Relaxed structures: P63/mmc Ti3SiC2(0001) on F-43m AlAs(111)A

7 cells of Ti3SiC2(0001) on 4 of AlAs(111)A, with [1-540] along [10-1]; the film is strained by −1.2% and −1.2% in the plane and +0.8% along its normal. The learned potential PET-MAD placed the film on the substrate, for up to three pairs of terminations. DFT then relaxed up to 6 Å on each side of the interface, with the rest of the substrate held and the rest of the film rigid, and the same atoms of each slab alone.

The interface (28 Al, 28 As, 28 C, 14 Si and 42 Ti atoms), relaxed in r2SCAN+rVV10:
140
Lattice="8.0146 0 0 4.0073 6.9409 0 0 0 51.84" pbc="T T F"
Al 8.012 4.636 6.671
As 4.006 2.316 7.435
As 8.014 2.434 7.668
As 6.105 5.73 7.671
As 9.919 5.732 7.67
Al 8.009 0.007 8.172
Al 4.006 0.179 8.558
Al 2.153 3.388 8.554
Al 5.858 3.384 8.554
As 0 0 10.75
As 4.008 0.005 10.982
As 2.009 3.467 10.98
As 6.006 3.466 10.98
Al 2.004 1.157 11.729
Al 6.011 1.157 11.729
Al 4.007 4.627 11.729
Al 8.015 4.627 11.729
As 2.004 1.157 14.183
As 6.011 1.157 14.183
As 4.007 4.627 14.183
As 8.015 4.627 14.183
Al 4.007 2.314 15.001
Al 8.015 2.314 15.001
Al 6.011 5.784 15.001
Al 10.018 5.784 15.001
As 4.007 2.314 17.455
As 8.015 2.314 17.455
As 6.011 5.784 17.455
As 10.018 5.784 17.455
Al 0 0 18.273
Al 4.007 0 18.273
Al 2.004 3.47 18.273
Al 6.011 3.47 18.273
As 0 0 20.727
As 4.007 0 20.727
As 2.004 3.47 20.727
As 6.011 3.47 20.727
Al 2.004 1.157 21.545
Al 6.011 1.157 21.545
Al 4.007 4.627 21.545
Al 8.015 4.627 21.545
As 1.987 1.161 23.928
As 7.974 4.664 23.94
As 4.085 4.738 24.044
As 5.981 1.168 24.156
Al 3.918 2.413 24.754
Al 8.075 2.382 24.786
Al 9.977 5.713 24.837
Al 6.12 5.878 25.044
Al 3.135 0.032 27.187
Al 6.285 1.431 27.171
Al 8.816 2.511 27.23
As 3.743 2.583 27.232
As 9.557 5.646 27.317
As 6.603 4.231 27.373
As 4.468 6.654 27.36
Ti 4.868 0.115 29.402
Ti 2.564 2.029 29.413
Ti 5.468 3.032 29.383
Ti 8.3 4.083 29.395
Ti 3.167 5.068 29.355
Ti 6.002 6.019 29.447
Ti 7.761 1.097 29.466
C 4.29 1.734 30.511
C 7.162 2.746 30.521
C 10.041 3.733 30.462
C 4.865 4.696 30.485
C 7.749 5.709 30.511
C 10.603 6.685 30.493
C 1.435 0.739 30.551
Ti 3.16 0.414 31.811
Ti 6.019 1.411 31.813
Ti 8.885 2.411 31.814
Ti 3.727 3.388 31.786
Ti 6.592 4.38 31.805
Ti 9.456 5.373 31.791
Ti 4.294 6.357 31.808
C 4.877 0.085 33.082
C 7.737 1.077 33.083
C 2.585 2.067 33.08
C 5.445 3.06 33.074
C 8.309 4.055 33.08
C 3.159 5.041 33.081
C 6.02 6.034 33.087
Ti 1.438 0.743 34.199
Ti 4.301 1.735 34.199
Ti 7.163 2.727 34.199
Ti 10.025 3.718 34.199
Ti 4.873 4.71 34.199
Ti 7.736 5.701 34.199
Ti 10.598 6.693 34.199
Si 3.158 0.411 36.238
Si 6.021 1.403 36.238
Si 8.883 2.394 36.238
Si 3.731 3.386 36.238
Si 6.593 4.377 36.238
Si 9.455 5.369 36.238
Si 4.303 6.361 36.238
Ti 1.441 0.74 38.278
Ti 4.303 1.732 38.278
Ti 7.166 2.723 38.278
Ti 10.028 3.715 38.278
Ti 4.876 4.706 38.278
Ti 7.738 5.698 38.278
Ti 10.6 6.689 38.278
C 4.875 0.079 39.399
C 7.738 1.07 39.399
C 2.586 2.062 39.399
C 5.448 3.054 39.399
C 8.31 4.045 39.399
C 3.158 5.037 39.399
C 6.02 6.028 39.399
Ti 3.157 0.41 40.694
Ti 6.019 1.402 40.694
Ti 8.882 2.394 40.694
Ti 3.729 3.385 40.694
Ti 6.592 4.377 40.694
Ti 9.454 5.368 40.694
Ti 4.302 6.36 40.694
C 1.44 0.739 41.977
C 4.302 1.731 41.977
C 7.164 2.722 41.977
C 10.027 3.714 41.977
C 4.874 4.705 41.977
C 7.737 5.697 41.977
C 10.599 6.689 41.977
Ti 4.874 0.079 43.11
Ti 7.737 1.071 43.11
Ti 2.584 2.062 43.11
Ti 5.447 3.054 43.11
Ti 8.309 4.045 43.11
Ti 3.157 5.037 43.11
Ti 6.019 6.029 43.11
Si 3.158 0.42 45.229
Si 6.02 1.411 45.229
Si 8.883 2.403 45.229
Si 3.731 3.394 45.229
Si 6.593 4.386 45.229
Si 9.455 5.377 45.229
Si 4.303 6.369 45.229

The strained slab of P63/mmc Ti3SiC2(0001) alone (28 C, 14 Si and 42 Ti atoms), relaxed in r2SCAN+rVV10:
84
Lattice="8.0146 0 0 4.0073 6.9409 0 0 0 30.24" pbc="T T F"
Ti 4.897 0.197 7.237
Ti 7.759 1.188 7.237
Ti 2.607 2.18 7.237
Ti 5.469 3.171 7.237
Ti 8.332 4.163 7.237
Ti 3.179 5.155 7.237
Ti 6.042 6.146 7.237
C 1.458 0.851 8.289
C 4.321 1.842 8.289
C 7.183 2.834 8.289
C 10.045 3.825 8.289
C 4.893 4.817 8.289
C 7.755 5.808 8.289
C 10.618 6.8 8.289
Ti 3.175 0.521 9.619
Ti 6.037 1.512 9.619
Ti 8.9 2.504 9.619
Ti 3.748 3.496 9.619
Ti 6.61 4.487 9.619
Ti 9.472 5.479 9.619
Ti 4.32 6.47 9.619
C 4.895 0.191 10.889
C 7.757 1.183 10.889
C 2.605 2.174 10.889
C 5.467 3.166 10.889
C 8.329 4.157 10.889
C 3.177 5.149 10.889
C 6.04 6.141 10.889
Ti 1.46 0.85 12.001
Ti 4.322 1.842 12.001
Ti 7.184 2.833 12.001
Ti 10.046 3.825 12.001
Ti 4.894 4.816 12.001
Ti 7.757 5.808 12.001
Ti 10.619 6.8 12.001
Si 3.179 0.518 14.041
Si 6.042 1.51 14.041
Si 8.904 2.501 14.041
Si 3.752 3.493 14.041
Si 6.614 4.484 14.041
Si 9.476 5.476 14.041
Si 4.324 6.467 14.041
Ti 1.462 0.847 16.081
Ti 4.324 1.839 16.081
Ti 7.187 2.83 16.081
Ti 10.049 3.822 16.081
Ti 4.897 4.813 16.081
Ti 7.759 5.805 16.081
Ti 10.621 6.796 16.081
C 4.896 0.186 17.202
C 7.759 1.177 17.202
C 2.607 2.169 17.202
C 5.469 3.16 17.202
C 8.331 4.152 17.202
C 3.179 5.144 17.202
C 6.041 6.135 17.202
Ti 3.178 0.517 18.496
Ti 6.04 1.509 18.496
Ti 8.903 2.501 18.496
Ti 3.75 3.492 18.496
Ti 6.613 4.484 18.496
Ti 9.475 5.475 18.496
Ti 4.323 6.467 18.496
C 1.461 0.846 19.779
C 4.323 1.838 19.779
C 7.185 2.829 19.779
C 10.048 3.821 19.779
C 4.895 4.812 19.779
C 7.758 5.804 19.779
C 10.62 6.795 19.779
Ti 4.895 0.186 20.912
Ti 7.758 1.178 20.912
Ti 2.605 2.169 20.912
Ti 5.468 3.161 20.912
Ti 8.33 4.152 20.912
Ti 3.178 5.144 20.912
Ti 6.04 6.135 20.912
Si 3.179 0.526 23.032
Si 6.041 1.518 23.032
Si 8.904 2.51 23.032
Si 3.752 3.501 23.032
Si 6.614 4.493 23.032
Si 9.476 5.484 23.032
Si 4.324 6.476 23.032

The interface (28 Al, 28 As, 28 C, 14 Si and 42 Ti atoms), relaxed in r2SCAN+rVV10:
140
Lattice="8.0146 0 0 4.0073 6.9409 0 0 0 53.76" pbc="T T F"
As 4.052 2.343 7.316
As 7.966 2.342 7.317
As 6.01 5.733 7.316
Al 0.438 0.255 8.394
Al 3.571 0.254 8.394
Al 2.001 2.975 8.391
Al 6.008 3.475 8.365
As 6.01 3.473 10.827
As 10.016 3.497 10.796
As 8.032 6.933 10.8
As 12.004 6.933 10.8
Al 2.002 1.162 11.621
Al 6.01 1.178 11.615
Al 4.021 4.622 11.616
Al 7.997 4.621 11.616
As 2.004 1.157 14.079
As 6.011 1.157 14.079
As 4.007 4.627 14.079
As 8.015 4.627 14.079
Al 4.007 2.314 14.897
Al 8.015 2.314 14.897
Al 6.011 5.784 14.897
Al 10.018 5.784 14.897
As 4.007 2.314 17.351
As 8.015 2.314 17.351
As 6.011 5.784 17.351
As 10.018 5.784 17.351
Al 0 0 18.169
Al 4.007 0 18.169
Al 2.004 3.47 18.169
Al 6.011 3.47 18.169
As 0 0 20.622
As 4.007 0 20.622
As 2.004 3.47 20.622
As 6.011 3.47 20.622
Al 2.004 1.157 21.441
Al 6.011 1.157 21.441
Al 4.007 4.627 21.441
Al 8.015 4.627 21.441
As 2.004 1.157 23.894
As 6.011 1.157 23.894
As 4.007 4.627 23.894
As 8.015 4.627 23.894
Al 8.008 2.276 24.623
Al 6.004 5.796 24.673
Al 10.019 5.782 24.662
Al 4.011 2.326 24.838
As 7.985 2.974 26.947
As 9.932 5.975 27.058
As 5.962 6.158 27.064
As 4.061 2.485 27.401
Al 3.972 0.034 28.223
Al 10.036 3.76 28.177
Al 6.008 3.959 28.221
Al 3.931 6.137 28.371
As 7.781 1.68 28.89
Ti 4.677 1.218 30.697
Ti 1.76 2.246 30.693
Ti 4.114 4.246 30.672
Ti 9.27 5.214 30.679
Ti 6.397 6.156 30.662
Ti 7.53 0.226 30.816
Ti 6.933 3.218 30.774
C 3.533 2.556 31.72
C 1.256 0.568 31.779
C 6.372 1.572 31.834
C 8.686 3.566 31.78
C 5.803 4.566 31.815
C 10.953 5.501 31.809
C 8.101 6.527 31.785
Ti 2.951 0.905 33.075
Ti 8.109 1.899 33.12
Ti 5.231 2.894 33.096
Ti 2.383 3.874 33.087
Ti 7.533 4.883 33.095
Ti 4.676 5.859 33.101
Ti 9.807 6.846 33.108
C 7.529 0.242 34.376
C 4.666 1.238 34.37
C 1.809 2.225 34.368
C 6.958 3.222 34.371
C 4.093 4.208 34.374
C 9.247 5.199 34.371
C 6.385 6.196 34.372
Ti 1.236 0.576 35.486
Ti 6.388 1.567 35.486
Ti 3.526 2.559 35.486
Ti 8.678 3.55 35.486
Ti 5.816 4.542 35.486
Ti 10.968 5.534 35.486
Ti 8.106 6.525 35.486
Si 2.956 0.908 37.525
Si 8.108 1.899 37.525
Si 5.246 2.891 37.525
Si 2.383 3.883 37.525
Si 7.536 4.874 37.525
Si 4.673 5.866 37.525
Si 9.825 6.857 37.525
Ti 1.239 0.579 39.565
Ti 6.391 1.57 39.565
Ti 3.528 2.562 39.565
Ti 8.681 3.554 39.565
Ti 5.818 4.545 39.565
Ti 10.971 5.537 39.565
Ti 8.108 6.528 39.565
C 7.535 0.249 40.686
C 4.673 1.24 40.686
C 1.811 2.232 40.686
C 6.963 3.223 40.686
C 4.101 4.215 40.686
C 9.253 5.207 40.686
C 6.39 6.198 40.686
Ti 2.954 0.909 41.98
Ti 8.107 1.9 41.98
Ti 5.244 2.892 41.98
Ti 2.382 3.883 41.98
Ti 7.534 4.875 41.98
Ti 4.672 5.866 41.98
Ti 9.824 6.858 41.98
C 1.237 0.58 43.264
C 6.389 1.571 43.264
C 3.527 2.563 43.264
C 8.679 3.555 43.264
C 5.817 4.546 43.264
C 10.969 5.538 43.264
C 8.107 6.529 43.264
Ti 7.534 0.248 44.397
Ti 4.672 1.24 44.397
Ti 1.81 2.232 44.397
Ti 6.962 3.223 44.397
Ti 4.099 4.215 44.397
Ti 9.252 5.206 44.397
Ti 6.389 6.198 44.397
Si 2.956 0.9 46.516
Si 8.108 1.891 46.516
Si 5.246 2.883 46.516
Si 2.383 3.874 46.516
Si 7.535 4.866 46.516
Si 4.673 5.857 46.516
Si 9.825 6.849 46.516

The interface (28 Al, 28 As, 28 C, 14 Si and 42 Ti atoms), relaxed in r2SCAN+rVV10:
140
Lattice="8.0146 0 0 4.0073 6.9409 0 0 0 53.76" pbc="T T F"
As 4.052 2.343 7.332
As 7.966 2.342 7.333
As 6.01 5.733 7.332
Al 0.438 0.255 8.41
Al 3.571 0.254 8.411
Al 2.001 2.975 8.408
Al 6.008 3.475 8.382
As 6.01 3.473 10.844
As 10.016 3.497 10.813
As 8.032 6.933 10.816
As 12.004 6.933 10.817
Al 2.002 1.162 11.638
Al 6.01 1.178 11.631
Al 4.021 4.622 11.632
Al 7.997 4.621 11.632
As 2.004 1.157 14.095
As 6.011 1.157 14.095
As 4.007 4.627 14.095
As 8.015 4.627 14.095
Al 4.007 2.314 14.913
Al 8.015 2.314 14.913
Al 6.011 5.784 14.913
Al 10.018 5.784 14.913
As 4.007 2.314 17.367
As 8.015 2.314 17.367
As 6.011 5.784 17.367
As 10.018 5.784 17.367
Al 0 0 18.185
Al 4.007 0 18.185
Al 2.004 3.47 18.185
Al 6.011 3.47 18.185
As 0 0 20.639
As 4.007 0 20.639
As 2.004 3.47 20.639
As 6.011 3.47 20.639
Al 2.004 1.157 21.457
Al 6.011 1.157 21.457
Al 4.007 4.627 21.457
Al 8.015 4.627 21.457
As 2.004 1.157 23.911
As 6.011 1.157 23.911
As 4.007 4.627 23.911
As 8.015 4.627 23.911
Al 8.01 2.332 24.691
Al 6.031 5.779 24.701
Al 10.006 5.769 24.695
Al 4.01 2.315 24.819
As 7.972 2.373 27.12
As 9.968 5.692 27.128
As 6.095 5.766 27.137
As 4.016 2.306 27.369
Al 4.005 6.925 27.52
Al 9.946 3.424 28.167
Al 6.04 3.518 28.199
Al 8.068 6.886 28.174
As 8.023 0.026 29.92
Si 9.209 3.484 30.633
Si 6.583 4.221 30.613
Si 8.373 6.17 30.619
Si 2.24 0.551 30.727
Si 6.431 1.701 30.702
Si 3.358 4.777 30.738
Si 3.977 2.301 30.764
Ti 4.016 6.937 32.656
Ti 5.132 0.979 32.798
Ti 2.304 2.018 32.815
Ti 7.46 2.971 32.776
Ti 4.622 3.941 32.79
Ti 9.746 4.963 32.78
Ti 6.869 5.943 32.776
C 3.43 0.657 33.907
C 8.588 1.637 33.851
C 5.743 2.63 33.9
C 2.882 3.65 33.908
C 8.024 4.626 33.877
C 5.15 5.626 33.852
C 10.327 6.608 33.854
Ti 1.717 0.329 35.163
Ti 6.883 1.311 35.159
Ti 4.016 2.314 35.187
Ti 9.166 3.308 35.182
Ti 6.305 4.295 35.175
Ti 3.451 5.296 35.16
Ti 8.597 6.277 35.175
C 0.007 0 36.451
C 5.159 0.991 36.451
C 2.297 1.983 36.451
C 7.449 2.974 36.451
C 4.587 3.966 36.451
C 9.739 4.957 36.451
C 6.877 5.949 36.451
Ti 3.442 0.661 37.572
Ti 8.594 1.652 37.572
Ti 5.732 2.644 37.572
Ti 2.869 3.635 37.572
Ti 8.021 4.627 37.572
Ti 5.159 5.618 37.572
Ti 10.311 6.61 37.572
Si 1.724 0.328 39.612
Si 6.876 1.319 39.612
Si 4.014 2.311 39.612
Si 9.166 3.302 39.612
Si 6.304 4.294 39.612
Si 3.441 5.285 39.612
Si 8.594 6.277 39.612
Ti 3.44 0.657 41.652
Ti 8.592 1.648 41.652
Ti 5.73 2.64 41.652
Ti 2.868 3.631 41.652
Ti 8.02 4.623 41.652
Ti 5.157 5.614 41.652
Ti 10.31 6.606 41.652
C 5.158 0.989 42.764
C 2.295 1.98 42.764
C 7.448 2.972 42.764
C 4.585 3.963 42.764
C 9.738 4.955 42.764
C 6.875 5.946 42.764
C 4.013 6.938 42.764
Ti 1.721 0.327 44.05
Ti 6.873 1.318 44.05
Ti 4.011 2.31 44.05
Ti 9.163 3.301 44.05
Ti 6.301 4.293 44.05
Ti 3.439 5.284 44.05
Ti 8.591 6.276 44.05
C 3.439 0.658 45.368
C 8.591 1.65 45.368
C 5.728 2.641 45.368
C 2.866 3.633 45.368
C 8.018 4.625 45.368
C 5.156 5.616 45.368
C 10.308 6.608 45.368
Ti 5.154 0.988 46.444
Ti 2.292 1.98 46.444
Ti 7.444 2.971 46.444
Ti 4.582 3.963 46.444
Ti 9.734 4.955 46.444
Ti 6.871 5.946 46.444
Ti 4.009 6.938 46.444

The strained slab of P63/mmc Ti3SiC2(0001) alone (28 C, 14 Si and 42 Ti atoms), relaxed in r2SCAN+rVV10:
84
Lattice="8.0146 0 0 4.0073 6.9409 0 0 0 30.24" pbc="T T F"
Si 10.44 6.629 6.895
Si 2.577 0.504 7.328
Si 6.605 1.963 7.33
Si 4.202 2.289 7.265
Si 8.964 3.499 7.286
Si 8.325 5.806 7.257
Si 3.268 4.5 7.369
Ti 5.146 0.96 9.422
Ti 2.316 2.009 9.44
Ti 4.001 6.906 9.377
Ti 7.47 2.977 9.513
Ti 4.592 3.914 9.508
Ti 9.717 4.951 9.48
Ti 6.886 5.957 9.508
C 8.597 1.632 10.51
C 5.146 5.612 10.525
C 10.331 6.606 10.537
C 3.436 0.65 10.578
C 5.732 2.605 10.584
C 2.876 3.627 10.582
C 8.017 4.627 10.6
Ti 1.716 0.325 11.847
Ti 6.88 1.3 11.845
Ti 4.013 2.294 11.862
Ti 9.172 3.294 11.87
Ti 6.302 4.283 11.866
Ti 3.443 5.286 11.854
Ti 8.6 6.277 11.866
C 5.16 0.982 13.134
C 2.297 1.973 13.134
C 7.45 2.965 13.134
C 4.587 3.956 13.134
C 9.74 4.948 13.134
C 6.877 5.939 13.134
C 4.015 6.931 13.134
Ti 3.442 0.651 14.255
Ti 8.595 1.643 14.255
Ti 5.732 2.634 14.255
Ti 2.87 3.626 14.255
Ti 8.022 4.617 14.255
Ti 5.16 5.609 14.255
Ti 10.312 6.6 14.255
Si 1.724 0.318 16.295
Si 6.877 1.31 16.295
Si 4.014 2.301 16.295
Si 9.167 3.293 16.295
Si 6.304 4.284 16.295
Si 3.442 5.276 16.295
Si 8.594 6.267 16.295
Ti 3.441 0.647 18.335
Ti 8.593 1.639 18.335
Ti 5.73 2.63 18.335
Ti 2.868 3.622 18.335
Ti 8.02 4.613 18.335
Ti 5.158 5.605 18.335
Ti 10.31 6.596 18.335
C 5.158 0.979 19.447
C 2.296 1.971 19.447
C 7.448 2.962 19.447
C 4.586 3.954 19.447
C 9.738 4.945 19.447
C 6.876 5.937 19.447
C 4.013 6.928 19.447
Ti 1.722 0.317 20.733
Ti 6.874 1.308 20.733
Ti 4.011 2.3 20.733
Ti 9.164 3.292 20.733
Ti 6.301 4.283 20.733
Ti 3.439 5.275 20.733
Ti 8.591 6.266 20.733
C 3.439 0.649 22.051
C 8.591 1.64 22.051
C 5.729 2.632 22.051
C 2.866 3.623 22.051
C 8.019 4.615 22.051
C 5.156 5.606 22.051
C 10.309 6.598 22.051
Ti 5.155 0.979 23.127
Ti 2.292 1.97 23.127
Ti 7.444 2.962 23.127
Ti 4.582 3.954 23.127
Ti 9.734 4.945 23.127
Ti 6.872 5.937 23.127
Ti 4.01 6.928 23.127
